Relaxed structures: P-6m2 MoP(10-10) on Im-3m W(100)

1 cell of MoP(10-10) on 1 of W(100), with [1-210] along [001]; the film is strained by −0.7% and −2.2% in the plane and +0.8% along its normal. The learned potential PET-MAD placed the film on the substrate, for up to three pairs of terminations. DFT then relaxed up to 6 Å on each side of the interface, with the rest of the substrate held and the rest of the film rigid, and the same atoms of each slab alone.

The interface (5 Mo, 5 P and 8 W atoms), relaxed in r2SCAN+rVV10:
18
Lattice="3.1589 0 0 0 3.1589 0 0 0 38.4" pbc="T T F"
W 1.586 1.579 6.819
W 0.002 0.001 8.214
W 1.58 1.579 9.865
W 0 0 11.409
W 1.579 1.579 13.004
W 0 0 14.562
W 1.579 1.58 16.152
W 0 0 17.71
P 3.158 1.58 19.543
Mo 1.579 0 20.531
P 1.579 1.58 22.393
Mo 3.158 0 23.363
P 0 1.579 25.224
Mo 1.579 0.002 26.176
P 1.578 1.582 28.044
Mo 3.158 0.005 28.99
P 3.156 1.584 30.893
Mo 1.575 0.006 31.636

The strained slab of P-6m2 MoP(10-10) alone (5 Mo and 5 P atoms), relaxed in r2SCAN+rVV10:
10
Lattice="3.1589 0 0 0 3.1589 0 0 0 25.6" pbc="T T F"
P 0.002 1.579 6.675
Mo 1.581 3.158 7.771
P 1.581 1.578 9.582
Mo 0.001 3.158 10.55
P 0.002 1.578 12.408
Mo 1.581 0 13.361
P 1.58 1.581 15.228
Mo 0.001 0.003 16.175
P 3.158 1.582 18.077
Mo 1.577 0.004 18.821
